Relaxed structures from a DFT study of Ru on Al's site at the top of the slip by [001] on (110) in RuAl (Pm-3m)

They can include metastable forms and reference structures, such as a clean host or a free molecule. Learned potentials proposed many of the starting structures, and made any amorphous part.

A guest at one site (Al59Ru61, net moment 6.2 μB), relaxed in r2SCAN with the slip held:
120
Lattice="0 8.4377 0 -8.9495 0 0 -1.4916 0 21.4073" pbc="T T T"
Al -7.458 0 1.015
Al -4.481 0 1.009
Al -1.487 0 1.009
Ru -8.948 2.11 1.039
Ru -5.968 2.11 1.04
Ru -2.983 2.11 1.039
Al -7.458 4.219 1.017
Al -4.478 4.219 1.017
Al -1.489 4.219 1.018
Ru -8.948 6.328 1.039
Ru -5.968 6.327 1.04
Ru -2.983 6.328 1.039
Ru -8.949 0 3.113
Ru -5.967 0 3.113
Ru -2.984 0 3.099
Ru -8.947 4.219 3.124
Ru -5.968 4.219 3.123
Ru -2.982 4.219 3.117
Al -7.457 2.111 3.165
Al -4.48 2.112 3.157
Al -1.488 2.111 3.158
Al -7.457 6.327 3.165
Al -4.48 6.326 3.157
Al -1.488 6.327 3.158
Al -7.456 0 5.208
Al -4.455 0 5.196
Al -1.513 0 5.192
Al -7.455 4.219 5.224
Al -4.485 4.219 5.218
Al -1.483 4.219 5.218
Ru -8.95 2.094 5.282
Ru -5.965 2.094 5.282
Ru -2.984 2.114 5.258
Ru -8.95 6.343 5.282
Ru -5.965 6.344 5.282
Ru -2.984 6.324 5.258
Ru -2.983 0 7.332
Ru -8.952 4.219 7.344
Ru -5.961 4.219 7.348
Ru -2.983 4.219 7.316
Ru -8.936 0 7.351
Ru -5.984 0 7.359
Al -7.457 2.137 7.387
Al -4.459 2.113 7.374
Al -1.508 2.113 7.371
Al -7.457 6.301 7.387
Al -4.459 6.325 7.374
Al -1.508 6.325 7.371
Al -4.463 0 9.318
Al -1.501 0 9.317
Al -7.458 4.219 9.321
Al -4.436 4.219 9.296
Al -1.529 4.219 9.289
Ru -7.465 0 9.376
Ru -8.976 2.122 9.591
Ru -5.942 2.118 9.597
Ru -2.98 2.105 9.62
Ru -8.976 6.315 9.591
Ru -5.942 6.32 9.597
Ru -2.98 6.332 9.62
Ru -4.453 4.219 11.738
Ru -1.512 4.219 11.727
Ru -7.45 0 11.836
Ru -4.487 0 11.753
Ru -1.485 0 11.752
Ru -7.46 4.219 11.767
Al -8.968 2.123 12.054
Al -5.947 2.129 12.058
Al -2.984 2.101 12.063
Al -8.968 6.314 12.054
Al -5.947 6.309 12.058
Al -2.984 6.337 12.063
Al -8.97 0 13.995
Al -5.944 0 14.002
Al -2.984 0 13.977
Ru -7.459 2.103 14.016
Ru -4.472 2.113 14.032
Ru -1.494 2.112 14.029
Al -8.953 4.219 13.964
Al -5.965 4.219 13.965
Al -2.98 4.219 13.977
Ru -7.459 6.335 14.016
Ru -4.472 6.325 14.032
Ru -1.494 6.326 14.029
Ru -7.459 0 16.098
Ru -4.47 0 16.103
Ru -1.494 0 16.102
Al -8.948 2.11 16.134
Al -5.968 2.108 16.135
Al -2.983 2.111 16.142
Ru -7.457 4.219 16.085
Ru -4.478 4.219 16.091
Ru -1.489 4.219 16.093
Al -8.948 6.328 16.134
Al -5.968 6.329 16.135
Al -2.983 6.326 16.142
Al -8.948 0 18.203
Al -5.968 0 18.203
Al -2.983 0 18.209
Ru -7.458 2.111 18.239
Ru -4.476 2.111 18.242
Ru -1.49 2.11 18.242
Al -8.948 4.219 18.199
Al -5.967 4.219 18.2
Al -2.984 4.219 18.2
Ru -7.458 6.327 18.239
Ru -4.476 6.327 18.242
Ru -1.49 6.328 18.242
Ru -7.46 0 20.317
Ru -4.477 0 20.319
Ru -1.49 0 20.319
Al -8.948 2.11 20.344
Al -5.968 2.11 20.345
Al -2.982 2.109 20.344
Ru -7.459 4.219 20.317
Ru -4.475 4.219 20.32
Ru -1.491 4.219 20.319
Al -8.948 6.328 20.344
Al -5.968 6.328 20.345
Al -2.982 6.328 20.344

A guest at one site (Al59Ru61, net moment 6.6 μB), relaxed in r2SCAN with the slip held:
120
Lattice="0 8.4377 0 -8.9495 0 0 -1.4916 0 21.4073" pbc="T T T"
Al -4.476 0 1.017
Al -1.49 0 1.018
Ru -8.948 2.109 1.03
Ru -5.967 2.109 1.03
Ru -2.983 2.109 1.019
Al -7.459 4.22 1.024
Al -4.476 4.219 1.017
Al -1.49 4.219 1.018
Ru -8.949 6.328 1.042
Ru -5.966 6.328 1.043
Ru -2.983 6.328 1.04
Al -7.459 8.436 1.024
Ru -8.953 0.007 3.128
Ru -5.963 0.008 3.128
Al -7.46 2.109 3.144
Al -4.458 2.109 3.128
Al -1.507 2.109 3.129
Ru -8.953 4.212 3.128
Ru -5.963 4.211 3.128
Ru -2.983 4.225 3.117
Ru -2.983 8.432 3.117
Al -7.458 6.328 3.163
Al -4.482 6.328 3.161
Al -1.484 6.328 3.16
Al -4.469 -0.001 5.223
Al -1.497 0 5.223
Al -7.458 4.23 5.221
Al -4.469 4.219 5.223
Al -1.497 4.219 5.223
Al -7.458 8.426 5.221
Ru -8.945 2.109 5.271
Ru -5.97 2.109 5.266
Ru -2.983 2.109 5.254
Ru -8.956 6.328 5.285
Ru -5.96 6.328 5.286
Ru -2.983 6.328 5.26
Ru -8.954 4.222 7.34
Ru -5.961 4.224 7.341
Ru -2.983 4.222 7.337
Ru -8.954 8.434 7.34
Ru -5.961 8.433 7.341
Ru -2.983 8.435 7.337
Ru -7.454 2.109 7.402
Al -4.465 2.109 7.379
Al -1.504 2.109 7.378
Al -7.46 6.328 7.391
Al -4.446 6.328 7.393
Al -1.521 6.328 7.392
Al -7.459 0.021 9.32
Al -7.459 4.198 9.32
Al -4.461 4.231 9.313
Al -1.503 4.23 9.311
Al -4.461 8.426 9.313
Al -1.503 8.426 9.311
Ru -9.009 2.109 9.605
Ru -5.907 2.109 9.613
Ru -2.982 2.109 9.613
Ru -8.945 6.328 9.605
Ru -5.977 6.328 9.607
Ru -2.98 6.328 9.62
Ru -4.473 0.004 11.752
Ru -1.496 0.004 11.75
Ru -7.454 4.234 11.759
Ru -4.473 4.215 11.752
Ru -1.496 4.215 11.75
Ru -7.454 8.423 11.759
Al -8.943 2.109 12.053
Al -5.974 2.109 12.058
Al -2.984 2.109 12.058
Al -8.959 6.328 12.059
Al -5.958 6.328 12.059
Al -2.983 6.328 12.062
Al -2.982 0.003 13.978
Ru -7.459 2.109 14.024
Ru -4.476 2.109 14.025
Ru -1.49 2.109 14.024
Al -8.95 4.221 13.973
Al -5.965 4.22 13.976
Al -2.982 4.216 13.978
Ru -7.459 6.328 14.026
Ru -4.474 6.328 14.03
Ru -1.495 6.328 14.031
Al -8.95 8.435 13.973
Al -5.965 8.436 13.976
Ru -7.458 0 16.093
Ru -4.476 -0.001 16.094
Ru -1.49 0 16.093
Al -8.95 2.109 16.134
Al -5.966 2.109 16.134
Al -2.983 2.109 16.132
Ru -7.458 4.219 16.093
Ru -4.476 4.22 16.094
Ru -1.49 4.219 16.093
Al -8.949 6.328 16.136
Al -5.968 6.328 16.137
Al -2.983 6.328 16.142
Al -8.949 0.001 18.202
Al -5.968 0.001 18.202
Al -2.982 0 18.201
Ru -7.458 2.109 18.236
Ru -4.474 2.109 18.237
Ru -1.491 2.109 18.236
Al -8.949 4.218 18.202
Al -5.968 4.218 18.202
Al -2.982 4.219 18.201
Ru -7.459 6.328 18.241
Ru -4.477 6.328 18.244
Ru -1.491 6.328 18.242
Ru -7.459 0 20.32
Ru -4.475 0 20.319
Ru -1.491 -0.001 20.319
Al -8.95 2.109 20.337
Al -5.969 2.109 20.334
Al -2.979 2.109 20.333
Ru -7.459 4.219 20.32
Ru -4.475 4.219 20.319
Ru -1.491 4.22 20.319
Al -8.949 6.328 20.346
Al -5.968 6.328 20.347
Al -2.981 6.328 20.346

A guest at one site (Al59Ru61, net moment 7.4 μB), relaxed in r2SCAN with the slip held:
120
Lattice="0 8.4377 0 -8.9495 0 0 -1.4916 0 21.4073" pbc="T T T"
Al -7.459 0 1.006
Al -4.451 0 0.983
Al -1.515 0 0.988
Ru -8.952 2.101 1.043
Ru -5.963 2.1 1.044
Ru -2.983 2.116 1.032
Al -7.459 4.219 1.023
Al -4.485 4.219 1.018
Al -1.481 4.219 1.016
Ru -8.952 6.337 1.043
Ru -5.963 6.337 1.044
Ru -2.983 6.322 1.032
Ru -8.957 0 3.112
Ru -5.955 0 3.108
Ru -2.988 0 3.117
Ru -8.959 4.219 3.138
Ru -5.96 4.219 3.136
Ru -2.981 4.219 3.11
Al -7.458 2.121 3.152
Al -4.465 2.115 3.154
Al -1.5 2.111 3.153
Al -7.458 6.317 3.152
Al -4.465 6.323 3.154
Al -1.5 6.327 3.153
Ru -7.455 0 5.203
Al -4.477 0 5.233
Al -1.491 0 5.23
Al -7.459 4.219 5.223
Al -4.438 4.219 5.224
Al -1.528 4.219 5.227
Ru -8.955 2.113 5.269
Ru -5.961 2.113 5.269
Ru -2.984 2.102 5.271
Ru -8.955 6.325 5.269
Ru -5.961 6.325 5.269
Ru -2.984 6.336 5.271
Ru -8.953 4.219 7.325
Ru -5.96 4.219 7.323
Ru -8.952 0 7.354
Ru -5.963 0 7.357
Ru -2.98 0 7.35
Al -7.459 2.113 7.394
Al -4.469 2.11 7.394
Al -1.498 2.112 7.393
Ru -2.984 4.219 7.351
Al -7.459 6.325 7.394
Al -4.469 6.328 7.394
Al -1.498 6.326 7.393
Al -7.459 0 9.323
Al -4.454 0 9.331
Al -1.51 0 9.332
Al -7.455 4.219 9.296
Al -4.485 4.219 9.307
Al -1.481 4.219 9.307
Ru -8.952 2.106 9.612
Ru -5.967 2.104 9.612
Ru -2.983 2.119 9.619
Ru -8.952 6.332 9.612
Ru -5.967 6.333 9.612
Ru -2.983 6.318 9.619
Ru -7.458 4.219 11.738
Ru -7.453 0 11.759
Ru -4.479 0 11.765
Ru -1.485 0 11.763
Ru -4.47 4.219 11.75
Ru -1.5 4.219 11.75
Al -8.95 2.112 12.057
Al -5.967 2.112 12.057
Al -2.984 2.107 12.061
Al -8.95 6.326 12.057
Al -5.967 6.326 12.057
Al -2.984 6.331 12.061
Al -8.947 0 13.978
Al -5.966 0 13.979
Al -2.982 0 13.979
Ru -7.459 2.111 14.025
Ru -4.476 2.11 14.026
Ru -1.491 2.111 14.027
Al -8.95 4.219 13.97
Al -5.965 4.219 13.973
Al -2.984 4.219 13.979
Ru -7.459 6.326 14.025
Ru -4.476 6.327 14.026
Ru -1.491 6.327 14.027
Ru -7.458 0 16.091
Ru -4.475 0 16.092
Ru -1.49 0 16.091
Al -8.949 2.109 16.136
Al -5.967 2.109 16.136
Al -2.983 2.11 16.136
Ru -7.459 4.219 16.09
Ru -4.476 4.219 16.094
Ru -1.491 4.219 16.093
Al -8.949 6.328 16.136
Al -5.967 6.328 16.136
Al -2.983 6.328 16.136
Al -8.95 0 18.198
Al -5.972 0 18.191
Al -2.978 0 18.191
Ru -7.459 2.11 18.24
Ru -4.474 2.11 18.241
Ru -1.491 2.11 18.239
Al -8.949 4.219 18.198
Al -5.968 4.219 18.202
Al -2.982 4.219 18.202
Ru -7.459 6.328 18.24
Ru -4.474 6.328 18.241
Ru -1.491 6.328 18.239
Ru -7.459 0 20.31
Ru -4.474 0 20.296
Ru -1.492 0 20.31
Al -8.95 2.109 20.349
Al -5.969 2.111 20.343
Al -2.98 2.112 20.343
Ru -7.461 4.219 20.319
Ru -4.477 4.219 20.318
Ru -1.489 4.219 20.318
Al -8.95 6.328 20.349
Al -5.969 6.327 20.343
Al -2.98 6.325 20.343

A guest at one site (Al59Ru61, net moment 7.4 μB), relaxed in r2SCAN with the slip held:
120
Lattice="0 8.4377 0 -8.9495 0 0 -1.4916 0 21.4073" pbc="T T T"
Ru -8.961 2.109 1.025
Ru -5.954 2.109 1.024
Ru -2.984 2.109 1.029
Al -7.458 4.222 1.016
Al -4.469 4.223 1.013
Al -1.498 4.222 1.013
Ru -2.982 6.328 1.029
Al -7.458 8.434 1.016
Al -4.469 8.434 1.013
Al -1.498 8.435 1.013
Ru -8.954 6.328 1.058
Ru -5.962 6.328 1.056
Ru -2.984 0.006 3.122
Ru -8.957 4.225 3.125
Ru -5.958 4.224 3.125
Ru -2.984 4.213 3.122
Ru -8.957 8.432 3.125
Ru -5.958 8.433 3.125
Ru -7.459 2.109 3.154
Al -4.475 2.109 3.158
Al -1.491 2.109 3.157
Al -7.457 6.328 3.163
Al -4.438 6.328 3.16
Al -1.529 6.328 3.162
Al -7.458 4.23 5.232
Al -4.466 4.22 5.235
Al -1.501 4.222 5.233
Al -7.458 8.426 5.232
Al -4.466 8.437 5.235
Al -1.501 8.434 5.233
Ru -8.956 2.109 5.276
Ru -5.963 2.109 5.275
Ru -2.981 2.109 5.278
Ru -8.956 6.328 5.258
Ru -5.958 6.328 5.258
Ru -2.985 6.328 5.282
Ru -8.952 0.01 7.335
Ru -5.963 0.011 7.337
Ru -8.952 4.209 7.335
Ru -5.963 4.208 7.337
Ru -2.982 4.225 7.349
Ru -2.982 8.432 7.349
Al -7.459 2.109 7.396
Al -4.456 2.109 7.416
Al -1.512 2.109 7.418
Al -7.458 6.328 7.378
Al -4.485 6.328 7.39
Al -1.483 6.328 7.388
Al -7.458 0 9.301
Al -7.458 4.219 9.301
Al -4.478 4.221 9.312
Al -1.487 4.222 9.311
Al -4.478 8.435 9.312
Al -1.487 8.435 9.311
Ru -8.949 2.109 9.618
Ru -5.971 2.109 9.62
Ru -2.983 2.109 9.626
Ru -8.94 6.328 9.611
Ru -5.974 6.328 9.612
Ru -2.983 6.328 9.618
Ru -7.457 4.22 11.746
Ru -7.457 8.437 11.746
Ru -4.475 0 11.753
Ru -1.491 0.001 11.752
Ru -4.475 4.219 11.753
Ru -1.491 4.218 11.752
Al -8.949 2.109 12.056
Al -5.967 2.109 12.057
Al -2.984 2.109 12.062
Al -8.951 6.328 12.055
Al -5.967 6.328 12.056
Al -2.983 6.328 12.059
Al -8.948 0 13.973
Al -5.967 0 13.973
Al -2.982 0 13.975
Ru -7.459 2.109 14.022
Ru -4.476 2.109 14.024
Ru -1.49 2.109 14.023
Al -8.948 4.219 13.973
Al -5.967 4.219 13.973
Al -2.982 4.219 13.975
Ru -7.459 6.328 14.025
Ru -4.476 6.328 14.026
Ru -1.492 6.328 14.025
Ru -1.491 0 16.092
Al -8.95 2.109 16.131
Al -5.97 2.109 16.126
Al -2.979 2.109 16.125
Ru -7.458 4.22 16.091
Ru -4.475 4.22 16.092
Ru -1.491 4.219 16.092
Al -8.95 6.328 16.134
Al -5.968 6.328 16.137
Al -2.982 6.328 16.137
Ru -7.458 8.437 16.091
Ru -4.475 8.437 16.092
Al -8.95 0.001 18.204
Ru -7.458 2.109 18.228
Ru -4.474 2.109 18.219
Ru -1.492 2.109 18.229
Al -8.95 4.217 18.204
Al -5.968 4.22 18.2
Al -2.981 4.221 18.2
Ru -7.461 6.328 18.241
Ru -4.475 6.328 18.241
Ru -1.49 6.328 18.241
Al -5.968 8.437 18.2
Al -2.981 8.436 18.2
Ru -7.457 0.007 20.322
Ru -1.493 0.006 20.322
Al -8.949 2.109 20.331
Al -5.948 2.109 20.311
Al -3.001 2.109 20.312
Ru -7.457 4.212 20.322
Ru -4.475 4.226 20.313
Ru -1.493 4.212 20.322
Al -5.976 6.328 20.347
Al -2.973 6.328 20.346
Ru -4.475 8.43 20.313
Al -8.949 6.328 20.351

A guest at one site (Al59Ru61, net moment 7.5 μB), relaxed in r2SCAN with the slip held:
120
Lattice="0 8.4377 0 -8.9495 0 0 -1.4916 0 21.4073" pbc="T T T"
Ru -7.457 0 1.026
Al -4.477 0 1.019
Al -1.491 0 1.017
Ru -8.958 2.115 1.041
Ru -5.958 2.115 1.039
Ru -2.983 2.102 1.04
Al -7.458 4.219 1.017
Al -4.438 4.219 1.018
Al -1.53 4.219 1.017
Ru -8.958 6.322 1.041
Ru -5.958 6.322 1.039
Ru -2.983 6.335 1.04
Ru -8.963 0 3.138
Ru -5.955 0 3.139
Ru -2.982 0 3.129
Ru -8.952 4.219 3.108
Ru -5.963 4.219 3.108
Ru -2.983 4.219 3.133
Al -7.458 2.114 3.162
Al -4.468 2.113 3.164
Al -1.499 2.114 3.164
Al -7.458 6.324 3.162
Al -4.468 6.325 3.164
Al -1.499 6.324 3.164
Al -7.458 0 5.238
Al -7.457 4.219 5.225
Al -4.485 4.219 5.226
Al -1.483 4.219 5.225
Al -4.452 0 5.26
Al -1.513 0 5.26
Ru -8.952 2.103 5.265
Ru -5.964 2.101 5.265
Ru -2.983 2.117 5.275
Ru -8.952 6.335 5.265
Ru -5.964 6.337 5.265
Ru -2.983 6.321 5.275
Ru -8.947 0 7.348
Ru -5.967 0 7.348
Ru -8.95 4.219 7.336
Ru -5.964 4.219 7.337
Ru -2.982 4.219 7.339
Ru -2.983 0 7.359
Al -7.458 2.111 7.382
Al -4.477 2.109 7.39
Al -1.492 2.109 7.39
Al -7.458 6.327 7.382
Al -4.477 6.329 7.39
Al -1.492 6.329 7.39
Al -7.458 0 9.311
Al -4.479 0 9.315
Al -1.487 0 9.315
Al -7.458 4.219 9.302
Al -4.475 4.219 9.305
Al -1.49 4.219 9.304
Ru -8.948 2.111 9.614
Ru -5.968 2.111 9.616
Ru -2.983 2.111 9.616
Ru -8.948 6.327 9.614
Ru -5.968 6.327 9.616
Ru -2.983 6.327 9.616
Ru -7.458 4.219 11.745
Ru -4.475 4.219 11.747
Ru -1.493 4.219 11.747
Ru -7.455 0 11.75
Ru -4.478 0 11.752
Ru -1.487 0 11.752
Al -8.95 2.11 12.056
Al -5.967 2.111 12.057
Al -2.984 2.109 12.057
Al -8.95 6.328 12.056
Al -5.967 6.327 12.057
Al -2.984 6.328 12.057
Al -8.949 0 13.97
Al -5.969 0 13.966
Al -2.978 0 13.964
Ru -7.459 2.11 14.024
Ru -4.476 2.11 14.025
Ru -1.491 2.11 14.023
Al -8.949 4.219 13.97
Al -5.967 4.219 13.972
Al -2.982 4.219 13.973
Ru -7.459 6.327 14.024
Ru -4.476 6.328 14.025
Ru -1.491 6.328 14.023
Ru -7.458 0 16.083
Ru -4.473 0 16.073
Ru -1.491 0 16.084
Al -8.951 2.11 16.139
Al -5.969 2.11 16.134
Al -2.98 2.112 16.134
Ru -7.459 4.219 16.091
Ru -4.475 4.219 16.091
Ru -1.491 4.219 16.091
Al -8.951 6.328 16.139
Al -5.969 6.327 16.134
Al -2.98 6.326 16.134
Al -8.95 0 18.19
Al -5.949 0 18.171
Al -2.999 0 18.174
Ru -7.456 2.102 18.243
Ru -4.475 2.115 18.233
Ru -1.494 2.103 18.244
Al -8.95 4.219 18.205
Al -5.976 4.219 18.201
Al -2.973 4.219 18.2
Ru -7.456 6.335 18.243
Ru -4.475 6.323 18.233
Ru -1.494 6.335 18.244
Ru -7.449 0 20.308
Ru -4.477 0 20.311
Ru -1.498 0 20.311
Al -8.949 2.118 20.34
Al -5.958 2.113 20.337
Al -2.99 2.111 20.338
Ru -7.452 4.219 20.332
Ru -4.475 4.219 20.307
Ru -1.5 4.219 20.333
Al -8.949 6.32 20.34
Al -5.958 6.324 20.337
Al -2.99 6.326 20.338
